Relaxed structures: KTa0.25Sb0.75O3/KTa0.75Sb0.25O3 on KTa0.75Sb0.25O3(001)

Each layer is strained to the substrate's lattice, and an alloy is one ordered cell. In a superlattice, the layers' middles were held while the interfaces relaxed.

Bulk KTa0.25Sb0.75O3, strained in its (001) plane, started from a⁻a⁻c⁻ tilts (KTa0.25Sb0.75O3), relaxed in r2SCAN:
{"group": "P4/mmm", "cell": {"a": 5.634, "c": 7.922}, "sites": [["K", "4i", 0, 0.5, 0.2513], ["O", "2g", 0, 0, 0.2505], ["O", "2h", 0.5, 0.5, 0.2505], ["O", "4j", 0.25, 0.25, 0], ["O", "4k", 0.2501, 0.2501, 0.5], ["Sb", "1b", 0, 0, 0.5], ["Sb", "1c", 0.5, 0.5, 0], ["Sb", "1d", 0.5, 0.5, 0.5], ["Ta", "1a", 0, 0, 0]]}

A superlattice of the two layers (24 K, 72 O, 11 Sb and 13 Ta atoms), relaxed in r2SCAN:
120
Lattice="5.634 0 0 0 5.634 0 0.0008 0.0016 47.6649" pbc="T T T"
O 0 0 1.987
K 2.817 0 1.986
K 0 2.817 1.986
O 2.817 2.817 1.977
Sb 0 0 3.959
O 1.41 1.41 3.955
O 4.224 1.41 3.955
Sb 2.817 2.817 3.962
O 1.41 4.224 3.956
O 4.224 4.224 3.955
O 0 0 5.937
K 2.817 0 5.929
K 0 2.817 5.929
O 2.817 2.817 5.938
Ta 0 0 7.922
O 1.409 1.409 7.922
O 4.225 1.409 7.922
Sb 2.817 2.817 7.922
O 1.409 4.225 7.922
O 4.225 4.225 7.922
O 0 0 9.906
K 2.817 0 9.913
K 0 2.817 9.913
O 2.817 2.817 9.906
Sb 0 0 11.883
O 1.409 1.409 11.883
O 4.225 1.409 11.883
Sb 2.817 2.817 11.883
O 1.409 4.225 11.883
O 4.225 4.225 11.883
O 0 0 13.859
K 2.817 0 13.853
K 0 2.817 13.853
O 2.817 2.817 13.859
Ta 0 0 15.845
O 1.409 1.409 15.845
O 4.225 1.409 15.845
Sb 2.817 2.817 15.845
O 1.409 4.225 15.845
O 4.225 4.226 15.845
K 2.817 0 17.839
K 0 2.817 17.839
O 2.817 2.817 17.83
O 0 5.634 17.831
O 1.41 1.41 19.813
O 4.224 1.41 19.813
Sb 2.817 2.817 19.807
O 1.41 4.224 19.813
O 4.224 4.224 19.813
Sb 0 5.634 19.81
K 0 2.817 21.783
O 2.817 2.817 21.792
O 0 5.634 21.782
K 2.817 5.634 21.784
O 1.408 1.409 23.782
O 4.226 1.409 23.782
Ta 2.817 2.817 23.777
O 1.409 4.226 23.782
O 4.226 4.226 23.782
Ta 0 5.634 23.778
K 0 2.817 25.762
O 2.817 2.817 25.769
O 0 5.634 25.759
K 2.817 5.634 25.762
Ta 0 0 27.757
O 1.407 1.408 27.757
O 4.227 1.408 27.757
Sb 2.817 2.817 27.756
O 1.407 4.227 27.757
O 4.227 4.227 27.757
O 0 0.001 29.747
K 2.817 0.001 29.749
K 0 2.818 29.749
O 2.817 2.818 29.748
Ta 0 0.001 31.739
O 1.409 1.409 31.739
O 4.226 1.409 31.739
Ta 2.817 2.818 31.739
O 1.409 4.226 31.739
O 4.226 4.226 31.739
O 0 0.001 33.73
K 2.817 0.001 33.727
K 0 2.818 33.727
O 2.817 2.818 33.729
Ta 0 0.001 35.72
O 1.408 1.409 35.72
O 4.227 1.409 35.72
Sb 2.817 2.818 35.72
O 1.408 4.227 35.72
O 4.227 4.227 35.72
O 0 0.001 37.711
K 2.818 0.001 37.713
K 0.001 2.818 37.713
O 2.818 2.818 37.712
Ta 0.001 0.001 39.701
O 1.409 1.41 39.701
O 4.226 1.41 39.701
Ta 2.818 2.818 39.701
O 1.409 4.227 39.701
O 4.226 4.227 39.701
O 0.001 0.001 41.692
K 2.818 0.001 41.69
K 0.001 2.818 41.69
O 2.818 2.818 41.691
Ta 0.001 0.001 43.68
O 1.408 1.409 43.68
O 4.227 1.409 43.68
Sb 2.818 2.818 43.681
O 1.408 4.228 43.68
O 4.227 4.228 43.68
O 0.001 0.002 45.677
K 2.818 0.002 45.674
K 0.001 2.819 45.674
O 2.818 2.819 45.667
Ta 0.001 0.002 47.658
O 1.409 1.41 47.653
O 4.226 1.41 47.653
Ta 2.818 2.819 47.658
O 1.409 4.227 47.653
O 4.226 4.227 47.653
